Relaxed structures from a DFT study of these cases:
- the reaction O-H* + SiMe3(NMe2) → O-SiMe3* + HNMe2 (SiMe3(NMe2) = (dimethylamino)trimethylsilane) on β-Si3N4(0001) with 6.0 OH and 6.0 NH per nm²
- (dimethylamino)trimethylsilane adsorbed on β-Si3N4(0001) with 6.0 OH and 6.0 NH per nm²

They can include metastable forms and reference structures, such as a clean host or a free molecule. Learned potentials proposed many of the starting structures, and made any amorphous part.

A slab (C5H51N61O9Si46), relaxed in r2SCAN+rVV10 with the first 60 atoms held:
172
Lattice="13.1581 0 0 -6.5791 11.3953 0 0 0 30" pbc="T T F"
H 10.907 0.976 6
H 6.859 1.361 6
H 1.971 1.461 6
H 4.328 4.775 6
H 0.28 5.159 6
H 8.55 5.26 6
H -2.251 8.573 6
H 6.859 8.958 6
H 1.971 9.058 6
H 4.546 1.866 6.36
H -0.657 2.727 6.36
H 9.268 3.005 6.359
H -2.033 5.664 6.36
H 5.922 6.525 6.36
H 2.69 6.803 6.359
H 4.546 9.463 6.36
H -0.657 10.323 6.36
H -3.89 10.602 6.359
N 8.772 0 7.197
Si 10.487 0.212 7.197
Si 7.731 1.378 7.197
Si 1.52 2.207 7.197
N -0.203 2.392 7.197
N 4.609 2.426 7.197
N 8.752 2.779 7.197
N 2.193 3.798 7.197
Si 3.908 4.011 7.197
Si 1.152 5.177 7.197
Si 8.099 6.006 7.197
N -1.97 6.225 7.197
N 6.376 6.19 7.197
N 2.173 6.577 7.197
N -4.386 7.597 7.197
Si -2.672 7.809 7.197
Si 7.731 8.975 7.197
Si 1.52 9.804 7.197
N -0.203 9.989 7.197
N 4.609 10.023 7.197
N -4.406 10.375 7.197
N 4.386 0 8.649
N 10.985 1.02 8.649
N 1.97 1.372 8.649
N 6.782 1.406 8.649
Si 5.059 1.591 8.649
Si -1.152 2.42 8.649
Si 9.251 3.586 8.649
N -2.193 3.798 8.649
N 4.406 4.818 8.649
N 0.203 5.205 8.649
N 8.549 5.171 8.649
Si -1.52 5.39 8.649
Si 5.427 6.218 8.649
Si 2.672 7.384 8.649
N 4.386 7.597 8.649
N -2.173 8.617 8.649
N 1.97 8.969 8.649
N 6.782 9.003 8.649
Si 5.059 9.188 8.649
Si -1.152 10.017 8.649
Si -3.908 11.183 8.649
Si 10.495 0.199 10.097
Si 7.74 1.384 10.1
Si 1.506 2.207 10.103
N -0.221 2.397 10.099
N 4.613 2.414 10.099
N 8.764 2.789 10.1
N 2.188 3.798 10.119
Si 3.908 4.002 10.096
Si 1.159 5.189 10.099
Si 8.083 6.007 10.099
N -1.97 6.205 10.1
N 6.358 6.197 10.099
N 2.182 6.592 10.099
N -4.386 7.597 10.124
Si -2.665 7.795 10.099
Si 7.742 8.991 10.099
Si 1.506 9.805 10.096
N -0.218 9.989 10.097
N 4.618 10.007 10.101
N -4.391 10.39 10.103
N 2.198 11.392 10.118
N 11 0.995 11.55
N 6.803 1.403 11.547
N 4.379 4.825 11.537
N 0.216 5.232 11.55
N 1.944 8.972 11.548
N 1.945 1.377 11.556
Si 5.082 1.594 11.564
Si -1.159 2.407 11.564
Si 9.238 3.599 11.566
N 8.517 5.171 11.552
Si -1.506 5.382 11.562
Si 5.406 6.207 11.557
Si 2.667 7.402 11.561
N -2.158 8.587 11.551
N 6.805 9.028 11.553
Si 5.085 9.187 11.563
Si -1.164 10.003 11.558
Si -3.905 11.207 11.567
N 10.96 3.794 11.666
N 4.386 7.605 11.662
N -2.186 11.394 11.651
N 4.581 2.485 12.918
Si 10.474 0.22 13.01
Si 7.71 1.353 13.024
Si 1.554 2.216 13.033
N -0.16 2.424 12.968
N 8.752 2.727 12.979
Si 3.889 4.022 13.007
Si 1.148 5.162 13.017
Si 8.108 6.015 13.017
N -2.021 6.234 12.97
N 6.406 6.228 12.964
N 2.176 6.54 12.974
Si -2.687 7.816 13.018
Si 7.739 8.96 13.02
Si 1.537 9.814 13.011
N -0.169 10.015 12.971
N 4.578 10.041 12.974
N -4.391 10.33 12.971
N 2.189 3.809 13.15
N 2.202 11.392 13.147
N -4.385 7.594 13.158
H 9.543 2.613 13.613
H -0.463 3.143 13.624
H -2.495 5.612 13.624
H 2.958 6.426 13.621
H 6.1 6.943 13.623
H 4.1 9.417 13.624
H -3.626 10.255 13.642
H -0.459 10.769 13.597
H 4.823 2.032 13.793
H 11.847 1.417 14.221
H 8.448 4.207 14.177
H 5.277 5.196 14.212
H -0.575 5.766 14.218
H 1.886 8.02 14.203
H -1.305 9.031 14.183
H 6.02 9.562 14.222
H 1.843 0.438 14.267
O 10.934 1.09 14.319
O 6.668 1.297 14.256
O 4.361 4.885 14.314
O 0.161 5.138 14.319
O 8.612 5.159 14.315
O -2.204 8.678 14.317
O 6.753 8.931 14.322
O 2.053 8.973 14.316
O 2.005 1.389 14.36
H 6.985 1.177 15.257
H 4.51 0.242 15.568
H 5.178 3.225 16.22
H 2.283 11.114 16.156
H 9.136 2.063 16.268
C -1.953 11.36 16.619
N 7.344 1.066 16.72
H 7.782 3.13 16.688
H -1.608 10.326 16.664
H 0.784 10.349 16.681
C 8.27 2.185 16.927
C 1.463 11.179 16.877
H -2.949 11.387 17.067
C 5.127 2.909 17.265
Si 5.743 1.171 17.498
H 4.076 2.968 17.56
H 5.676 3.637 17.865
H 1.879 11.062 17.885
H 8.642 2.232 17.958
C 5.894 0.74 19.309
H -0.361 11.103 19.455
H 4.93 0.855 19.811
H 6.608 1.392 19.82

A slab (C5H51N61O9Si46), relaxed in r2SCAN+rVV10 with the first 60 atoms held:
172
Lattice="13.1581 0 0 -6.5791 11.3953 0 0 0 30" pbc="T T F"
H 10.907 0.976 6
H 6.859 1.361 6
H 1.971 1.461 6
H 4.328 4.775 6
H 0.28 5.159 6
H 8.55 5.26 6
H -2.251 8.573 6
H 6.859 8.958 6
H 1.971 9.058 6
H 4.546 1.866 6.36
H -0.657 2.727 6.36
H 9.268 3.005 6.359
H -2.033 5.664 6.36
H 5.922 6.525 6.36
H 2.69 6.803 6.359
H 4.546 9.463 6.36
H -0.657 10.323 6.36
H -3.89 10.602 6.359
N 8.772 0 7.197
Si 10.487 0.212 7.197
Si 7.731 1.378 7.197
Si 1.52 2.207 7.197
N -0.203 2.392 7.197
N 4.609 2.426 7.197
N 8.752 2.779 7.197
N 2.193 3.798 7.197
Si 3.908 4.011 7.197
Si 1.152 5.177 7.197
Si 8.099 6.006 7.197
N -1.97 6.225 7.197
N 6.376 6.19 7.197
N 2.173 6.577 7.197
N -4.386 7.597 7.197
Si -2.672 7.809 7.197
Si 7.731 8.975 7.197
Si 1.52 9.804 7.197
N -0.203 9.989 7.197
N 4.609 10.023 7.197
N -4.406 10.375 7.197
N 4.386 0 8.649
N 10.985 1.02 8.649
N 1.97 1.372 8.649
N 6.782 1.406 8.649
Si 5.059 1.591 8.649
Si -1.152 2.42 8.649
Si 9.251 3.586 8.649
N -2.193 3.798 8.649
N 4.406 4.818 8.649
N 0.203 5.205 8.649
N 8.549 5.171 8.649
Si -1.52 5.39 8.649
Si 5.427 6.218 8.649
Si 2.672 7.384 8.649
N 4.386 7.597 8.649
N -2.173 8.617 8.649
N 1.97 8.969 8.649
N 6.782 9.003 8.649
Si 5.059 9.188 8.649
Si -1.152 10.017 8.649
Si -3.908 11.183 8.649
Si 10.495 0.199 10.097
Si 7.74 1.385 10.1
Si 1.506 2.207 10.103
N -0.221 2.397 10.099
N 4.613 2.414 10.099
N 8.764 2.789 10.1
N 2.188 3.798 10.119
Si 3.908 4.002 10.096
Si 1.159 5.189 10.099
Si 8.083 6.007 10.099
N -1.97 6.204 10.099
N 6.358 6.197 10.099
N 2.182 6.592 10.099
N -4.386 7.597 10.125
Si -2.666 7.795 10.098
Si 7.742 8.991 10.099
Si 1.506 9.805 10.096
N -0.218 9.989 10.097
N 4.618 10.007 10.101
N -4.391 10.39 10.103
N 2.198 11.392 10.118
N 10.999 0.995 11.55
N 6.803 1.403 11.547
N 4.379 4.825 11.537
N 0.216 5.232 11.55
N 1.943 8.972 11.549
N 1.944 1.377 11.557
Si 5.082 1.594 11.563
Si -1.159 2.407 11.564
Si 9.238 3.599 11.566
N 8.517 5.171 11.552
Si -1.506 5.382 11.561
Si 5.406 6.207 11.557
Si 2.667 7.402 11.561
N -2.158 8.586 11.551
N 6.805 9.028 11.553
Si 5.085 9.187 11.563
Si -1.164 10.002 11.558
Si -3.905 11.207 11.567
N 10.96 3.794 11.665
N 4.386 7.605 11.662
N -2.186 11.394 11.65
N 4.58 2.485 12.918
Si 10.473 0.22 13.011
Si 7.71 1.353 13.024
Si 1.554 2.216 13.033
N -0.16 2.424 12.967
N 8.752 2.727 12.979
Si 3.888 4.022 13.007
Si 1.148 5.162 13.017
Si 8.108 6.015 13.017
N -2.022 6.233 12.969
N 6.406 6.228 12.964
N 2.177 6.54 12.974
Si -2.687 7.815 13.017
Si 7.739 8.96 13.02
Si 1.537 9.814 13.011
N -0.169 10.015 12.971
N 4.577 10.041 12.975
N -4.39 10.33 12.972
N 2.201 11.393 13.147
N 2.189 3.809 13.15
N 8.773 7.594 13.158
H 9.543 2.613 13.613
H -0.463 3.144 13.624
H -2.496 5.611 13.623
H 2.958 6.426 13.621
H 6.099 6.943 13.623
H 4.099 9.417 13.624
H -3.625 10.255 13.642
H -0.46 10.769 13.597
H 4.825 2.033 13.792
H 11.846 1.417 14.222
H 8.447 4.208 14.178
H 5.277 5.195 14.212
H -0.576 5.766 14.217
H 1.886 8.02 14.203
H -1.305 9.031 14.181
H 6.02 9.562 14.222
H 1.843 0.438 14.266
O 10.933 1.091 14.32
O 6.667 1.299 14.255
O 4.361 4.884 14.314
O 0.161 5.139 14.319
O 8.612 5.159 14.315
O -2.203 8.676 14.317
O 6.753 8.931 14.323
O 2.052 8.973 14.316
O 2.005 1.389 14.361
H 6.973 1.178 15.259
H 4.503 0.219 15.521
H 5.132 3.204 16.224
H 2.275 11.136 16.167
H 9.094 2.089 16.304
H -1.615 10.294 16.605
C -1.971 11.325 16.57
N 7.311 1.061 16.724
H 7.72 3.131 16.724
H 0.78 10.345 16.661
C 1.445 11.182 16.876
C 8.219 2.189 16.956
H -2.974 11.333 17.005
C 5.062 2.87 17.262
Si 5.697 1.137 17.481
H 4.004 2.908 17.533
H 5.588 3.595 17.887
H 1.848 11.058 17.889
H 8.58 2.228 17.991
C 5.827 0.682 19.287
H -0.415 11.047 19.423
H 4.853 0.773 19.775
H 6.521 1.336 19.819

A slab (C5H51N61O9Si46), relaxed in r2SCAN+rVV10 with the first 60 atoms held:
172
Lattice="13.1581 0 0 -6.5791 11.3953 0 0 0 30" pbc="T T F"
H 10.907 0.976 6
H 6.859 1.361 6
H 1.971 1.461 6
H 4.328 4.775 6
H 0.28 5.159 6
H 8.55 5.26 6
H -2.251 8.573 6
H 6.859 8.958 6
H 1.971 9.058 6
H 4.546 1.866 6.36
H -0.657 2.727 6.36
H 9.268 3.005 6.359
H -2.033 5.664 6.36
H 5.922 6.525 6.36
H 2.69 6.803 6.359
H 4.546 9.463 6.36
H -0.657 10.323 6.36
H -3.89 10.602 6.359
N 8.772 0 7.197
Si 10.487 0.212 7.197
Si 7.731 1.378 7.197
Si 1.52 2.207 7.197
N -0.203 2.392 7.197
N 4.609 2.426 7.197
N 8.752 2.779 7.197
N 2.193 3.798 7.197
Si 3.908 4.011 7.197
Si 1.152 5.177 7.197
Si 8.099 6.006 7.197
N -1.97 6.225 7.197
N 6.376 6.19 7.197
N 2.173 6.577 7.197
N -4.386 7.597 7.197
Si -2.672 7.809 7.197
Si 7.731 8.975 7.197
Si 1.52 9.804 7.197
N -0.203 9.989 7.197
N 4.609 10.023 7.197
N -4.406 10.375 7.197
N 4.386 0 8.649
N 10.985 1.02 8.649
N 1.97 1.372 8.649
N 6.782 1.406 8.649
Si 5.059 1.591 8.649
Si -1.152 2.42 8.649
Si 9.251 3.586 8.649
N -2.193 3.798 8.649
N 4.406 4.818 8.649
N 0.203 5.205 8.649
N 8.549 5.171 8.649
Si -1.52 5.39 8.649
Si 5.427 6.218 8.649
Si 2.672 7.384 8.649
N 4.386 7.597 8.649
N -2.173 8.617 8.649
N 1.97 8.969 8.649
N 6.782 9.003 8.649
Si 5.059 9.188 8.649
Si -1.152 10.017 8.649
Si -3.908 11.183 8.649
N 8.772 0 10.124
Si 10.494 0.198 10.098
Si 7.74 1.391 10.098
Si 1.511 2.212 10.102
N -0.217 2.397 10.101
N 4.616 2.413 10.097
N 8.77 2.789 10.099
N 2.193 3.804 10.117
Si 3.913 3.998 10.096
Si 1.159 5.191 10.097
Si 8.085 6.007 10.099
N -1.967 6.207 10.099
N 6.358 6.191 10.099
N 2.182 6.593 10.101
N -4.384 7.594 10.118
Si -2.665 7.798 10.103
Si 7.738 8.982 10.097
Si 1.501 9.807 10.099
N -0.224 9.995 10.102
N 4.612 10.004 10.099
N -4.399 10.387 10.099
N 4.416 4.794 11.547
N 0.217 5.231 11.55
N 8.52 5.168 11.55
N 6.79 8.979 11.538
N 11.002 0.992 11.55
N 1.962 1.393 11.552
N 6.8 1.433 11.55
Si 5.076 1.587 11.558
Si -1.156 2.404 11.566
Si 9.249 3.602 11.562
Si -1.506 5.391 11.565
Si 5.414 6.204 11.561
Si 2.659 7.406 11.563
N -2.165 8.592 11.556
N 1.938 8.976 11.552
Si 5.079 9.174 11.557
Si -1.175 10.007 11.567
Si -3.923 11.201 11.565
N 4.382 0.006 11.651
N -2.188 3.797 11.666
N 4.379 7.592 11.662
N -4.443 10.319 12.918
Si 10.472 0.214 13.013
Si 7.732 1.361 13.016
Si 1.552 2.202 13.033
N -0.162 2.419 12.986
N 4.567 2.444 12.968
N 8.766 2.73 12.969
Si 3.888 4.021 13.008
Si 1.15 5.164 13.011
Si 8.114 6.009 13.018
N -2.022 6.247 12.967
N 6.407 6.208 12.973
N 2.173 6.541 12.975
Si -2.698 7.836 13.033
Si 7.728 8.952 13.009
Si 1.529 9.818 13.018
N -0.172 10.025 12.97
N 4.562 10.03 12.964
N 2.189 3.809 13.142
N 8.774 0.001 13.155
N 8.764 7.588 13.153
H 4.066 1.819 13.601
H 9.542 2.631 13.624
H -0.451 3.172 13.611
H -2.492 5.625 13.624
H 2.952 6.439 13.625
H 6.112 6.938 13.623
H 4.09 9.408 13.619
H -0.489 10.725 13.64
H -4.127 10.722 13.793
H 11.865 1.441 14.124
H 6.003 1.96 14.203
H 8.45 4.216 14.22
H 5.272 5.212 14.204
H -0.574 5.754 14.219
H 1.867 8.032 14.229
H 6.013 9.565 14.204
O 10.971 1.086 14.302
O 2.128 1.337 14.267
O 6.747 1.342 14.318
O 4.36 4.887 14.312
O 0.164 5.126 14.318
O 8.628 5.166 14.32
O 6.744 8.933 14.317
H -1.3 8.974 14.263
O 2.049 8.982 14.322
O -2.207 8.645 14.357
H 1.834 1.47 15.27
H 4.332 1.334 15.919
H 2.667 4.197 16.122
H -0.61 1.606 16.215
H -5.973 10.97 16.226
H 0.217 3.158 16.449
N 1.421 1.45 16.741
C 0.126 2.137 16.823
H -4.349 10.904 16.91
C 1.264 0.01 16.983
C 4.329 1.411 17.009
C 2.711 4.033 17.2
H 5.207 1.993 17.299
H 4.463 0.403 17.408
Si 2.766 2.223 17.618
H 3.616 4.527 17.562
H 1.856 4.534 17.658
H -0.264 2.17 17.848
H -5.744 11.198 17.97
C 2.565 1.955 19.456
H 2.575 0.895 19.716
H 1.633 2.385 19.829
H 3.384 2.432 20

A slab (C5H51N61O9Si46), relaxed in r2SCAN+rVV10 with the first 60 atoms held:
172
Lattice="13.1581 0 0 -6.5791 11.3953 0 0 0 30" pbc="T T F"
H 10.907 0.976 6
H 6.859 1.361 6
H 1.971 1.461 6
H 4.328 4.775 6
H 0.28 5.159 6
H 8.55 5.26 6
H -2.251 8.573 6
H 6.859 8.958 6
H 1.971 9.058 6
H 4.546 1.866 6.36
H -0.657 2.727 6.36
H 9.268 3.005 6.359
H -2.033 5.664 6.36
H 5.922 6.525 6.36
H 2.69 6.803 6.359
H 4.546 9.463 6.36
H -0.657 10.323 6.36
H -3.89 10.602 6.359
N 8.772 0 7.197
Si 10.487 0.212 7.197
Si 7.731 1.378 7.197
Si 1.52 2.207 7.197
N -0.203 2.392 7.197
N 4.609 2.426 7.197
N 8.752 2.779 7.197
N 2.193 3.798 7.197
Si 3.908 4.011 7.197
Si 1.152 5.177 7.197
Si 8.099 6.006 7.197
N -1.97 6.225 7.197
N 6.376 6.19 7.197
N 2.173 6.577 7.197
N -4.386 7.597 7.197
Si -2.672 7.809 7.197
Si 7.731 8.975 7.197
Si 1.52 9.804 7.197
N -0.203 9.989 7.197
N 4.609 10.023 7.197
N -4.406 10.375 7.197
N 4.386 0 8.649
N 10.985 1.02 8.649
N 1.97 1.372 8.649
N 6.782 1.406 8.649
Si 5.059 1.591 8.649
Si -1.152 2.42 8.649
Si 9.251 3.586 8.649
N -2.193 3.798 8.649
N 4.406 4.818 8.649
N 0.203 5.205 8.649
N 8.549 5.171 8.649
Si -1.52 5.39 8.649
Si 5.427 6.218 8.649
Si 2.672 7.384 8.649
N 4.386 7.597 8.649
N -2.173 8.617 8.649
N 1.97 8.969 8.649
N 6.782 9.003 8.649
Si 5.059 9.188 8.649
Si -1.152 10.017 8.649
Si -3.908 11.183 8.649
N 8.772 -0.001 10.12
Si 10.492 0.197 10.098
Si 7.74 1.39 10.098
Si 1.504 2.209 10.097
N -0.222 2.397 10.101
N 4.615 2.41 10.101
N 8.766 2.791 10.1
N 2.192 3.798 10.115
Si 3.912 3.998 10.098
Si 1.16 5.189 10.097
Si 8.082 6.008 10.098
N -1.967 6.207 10.099
N 6.357 6.195 10.103
N 2.186 6.589 10.1
N -4.386 7.597 10.12
Si -2.666 7.796 10.098
Si 7.74 8.988 10.097
Si 1.505 9.805 10.098
N -0.221 9.995 10.1
N 4.613 10.004 10.101
N -4.39 10.387 10.099
N 10.994 0.993 11.55
N 1.942 1.373 11.546
N 4.41 4.796 11.548
N 0.217 5.226 11.547
N 8.524 5.175 11.547
N -2.163 8.594 11.549
N 1.943 8.972 11.549
N 6.8 9.025 11.548
N 6.801 1.428 11.551
Si 5.082 1.592 11.567
Si -1.166 2.403 11.564
Si 9.243 3.605 11.563
Si -1.502 5.386 11.563
Si 5.417 6.201 11.572
Si 2.666 7.401 11.565
Si 5.079 9.181 11.565
Si -1.164 10.004 11.563
Si -3.911 11.201 11.561
N 4.388 0.004 11.664
N -2.194 3.798 11.664
N 4.386 7.595 11.666
Si 10.47 0.219 13.017
Si 7.732 1.358 13.018
Si 1.533 2.213 13.011
N -0.172 2.41 12.972
N 4.578 2.455 12.973
N 8.757 2.734 12.972
Si 3.884 4.023 13.01
Si 1.15 5.155 13.012
Si 8.116 6.016 13.015
N -2.007 6.246 12.969
N 6.416 6.205 12.973
N 2.173 6.532 12.97
Si -2.687 7.82 13.016
Si 7.733 8.956 13.012
Si 1.536 9.813 13.015
N -0.167 10.016 12.969
N 4.57 10.039 12.971
N -4.395 10.329 12.964
N 2.185 3.792 13.121
N -4.384 7.597 13.145
N 2.194 11.393 13.143
H 4.125 1.834 13.644
H 9.531 2.636 13.629
H -0.473 3.126 13.633
H -2.475 5.626 13.631
H 2.943 6.432 13.633
H 4.111 9.416 13.636
H -3.627 10.238 13.629
H -0.474 10.726 13.634
H 6.077 6.849 13.688
H 1.874 0.439 14.248
H 8.486 4.234 14.227
H 1.876 8.029 14.234
H 6.024 9.555 14.248
O 10.923 1.087 14.323
O 6.761 1.31 14.329
O 2.062 1.389 14.317
H 11.841 1.397 14.251
H 6.058 1.977 14.299
O 4.238 4.895 14.334
O 0.174 5.109 14.321
O 8.669 5.185 14.308
H -0.549 5.754 14.259
O -2.232 8.688 14.322
O 6.766 8.934 14.322
H -1.314 8.994 14.256
O 2.056 8.98 14.319
H 5.138 5.208 14.475
H 6.68 4.34 15.737
H 2.844 6.738 16.139
H 7.898 7.251 16.141
H 4.159 8.776 16.073
H 5.839 8.764 16.638
N 4.873 6.895 16.686
H 5.356 3.782 16.774
C 6.308 4.317 16.764
H 3.533 5.269 16.819
C 4.849 8.347 16.811
C 3.536 6.356 16.899
C 7.767 6.981 17.191
H 7.022 3.729 17.346
Si 6.182 6.044 17.48
H 8.619 6.36 17.478
H 7.814 7.898 17.783
H 4.495 8.679 17.801
H 3.125 6.638 17.881
C 5.863 5.894 19.321
H 4.975 5.293 19.53
H 6.706 5.422 19.831
H 5.713 6.876 19.778

A slab (C5H51N61O9Si46), relaxed in r2SCAN+rVV10 with the first 60 atoms held:
172
Lattice="13.1581 0 0 -6.5791 11.3953 0 0 0 30" pbc="T T F"
H 10.907 0.976 6
H 6.859 1.361 6
H 1.971 1.461 6
H 4.328 4.775 6
H 0.28 5.159 6
H 8.55 5.26 6
H -2.251 8.573 6
H 6.859 8.958 6
H 1.971 9.058 6
H 4.546 1.866 6.36
H -0.657 2.727 6.36
H 9.268 3.005 6.359
H -2.033 5.664 6.36
H 5.922 6.525 6.36
H 2.69 6.803 6.359
H 4.546 9.463 6.36
H -0.657 10.323 6.36
H -3.89 10.602 6.359
N 8.772 0 7.197
Si 10.487 0.212 7.197
Si 7.731 1.378 7.197
Si 1.52 2.207 7.197
N -0.203 2.392 7.197
N 4.609 2.426 7.197
N 8.752 2.779 7.197
N 2.193 3.798 7.197
Si 3.908 4.011 7.197
Si 1.152 5.177 7.197
Si 8.099 6.006 7.197
N -1.97 6.225 7.197
N 6.376 6.19 7.197
N 2.173 6.577 7.197
N -4.386 7.597 7.197
Si -2.672 7.809 7.197
Si 7.731 8.975 7.197
Si 1.52 9.804 7.197
N -0.203 9.989 7.197
N 4.609 10.023 7.197
N -4.406 10.375 7.197
N 4.386 0 8.649
N 10.985 1.02 8.649
N 1.97 1.372 8.649
N 6.782 1.406 8.649
Si 5.059 1.591 8.649
Si -1.152 2.42 8.649
Si 9.251 3.586 8.649
N -2.193 3.798 8.649
N 4.406 4.818 8.649
N 0.203 5.205 8.649
N 8.549 5.171 8.649
Si -1.52 5.39 8.649
Si 5.427 6.218 8.649
Si 2.672 7.384 8.649
N 4.386 7.597 8.649
N -2.173 8.617 8.649
N 1.97 8.969 8.649
N 6.782 9.003 8.649
Si 5.059 9.188 8.649
Si -1.152 10.017 8.649
Si -3.908 11.183 8.649
N 8.774 0.004 10.12
Si 10.494 0.2 10.099
Si 7.738 1.391 10.102
Si 1.504 2.209 10.099
N -0.221 2.402 10.1
N 4.614 2.405 10.103
N 8.767 2.79 10.099
N 2.192 3.799 10.125
Si 3.915 3.993 10.099
Si 1.16 5.191 10.099
Si 8.082 6.006 10.097
N -1.967 6.21 10.101
N 6.357 6.19 10.101
N 2.188 6.589 10.1
N 8.767 7.594 10.116
Si -2.672 7.799 10.099
Si 7.738 8.986 10.096
Si 1.511 9.808 10.097
N -0.216 9.991 10.098
N 4.617 10.008 10.099
N -4.399 10.389 10.097
N 8.52 5.169 11.548
N -2.187 8.6 11.545
N 1.986 8.988 11.539
N 6.797 9.022 11.546
N 11.004 0.996 11.55
N 1.937 1.375 11.552
N 6.8 1.428 11.556
Si 5.079 1.576 11.568
Si -1.164 2.412 11.562
Si 9.244 3.599 11.563
N 4.415 4.786 11.554
N 0.22 5.235 11.553
Si -1.502 5.395 11.567
Si 5.413 6.196 11.563
Si 2.672 7.408 11.558
Si 5.077 9.183 11.561
Si -1.161 9.995 11.563
Si -3.915 11.199 11.56
N -2.193 3.806 11.667
N 4.392 7.592 11.663
N -2.199 11.389 11.652
N -0.135 9.995 12.915
Si 10.479 0.223 13.018
Si 7.725 1.345 13.03
Si 1.535 2.216 13.019
N -0.168 2.432 12.97
N 4.563 2.435 12.972
N 8.762 2.724 12.965
Si 3.891 4.012 13.02
Si 1.157 5.163 13.017
Si 8.111 6.01 13.01
N 6.406 6.207 12.975
N -2.012 6.251 12.988
N 2.191 6.532 12.966
Si -2.685 7.843 13.024
Si 7.731 8.95 13.007
Si 1.541 9.817 13.008
N 4.577 10.038 12.974
N -4.405 10.33 12.97
N 8.765 7.587 13.137
N 8.787 -0.001 13.151
N 2.191 3.799 13.161
H 4.117 1.81 13.643
H 9.537 2.626 13.622
H -0.47 3.153 13.625
H -2.528 5.624 13.607
H 2.964 6.441 13.624
H 6.106 6.932 13.626
H 4.092 9.419 13.624
H -3.609 10.201 13.599
H -0.644 10.071 13.788
H -0.601 5.757 14.137
H 1.885 0.413 14.193
H 11.864 1.412 14.218
H 8.465 4.22 14.212
H 5.272 5.198 14.224
H 1.853 8.031 14.219
O -2.229 8.798 14.238
H 6.014 9.547 14.22
O 10.953 1.089 14.32
O 2.041 1.367 14.32
H 6.041 1.98 14.272
O 4.359 4.879 14.324
O 0.154 5.161 14.309
O 8.638 5.173 14.314
O 6.749 8.916 14.316
O 2.044 8.979 14.321
O 6.787 1.368 14.36
H -2.173 8.533 15.259
H -2.268 11.179 15.514
H -0.187 7.314 16.132
H -2.279 6.217 16.311
H -4.795 9.437 16.284
H -0.004 9.004 16.611
C -1.94 11.189 16.557
H -0.85 11.24 16.556
H -3.745 7.105 16.728
N -1.978 8.257 16.718
C -0.526 8.074 16.842
H 4.27 0.721 17.002
C -2.687 6.996 16.962
C -4.483 9.664 17.307
Si -2.633 9.729 17.484
H -4.907 10.638 17.567
H -0.238 7.748 17.849
H -2.581 6.651 17.998
H -4.941 8.922 17.963
C -2.126 9.78 19.28
H -1.043 9.869 19.393
H -2.447 8.883 19.815
H -2.579 10.639 19.781
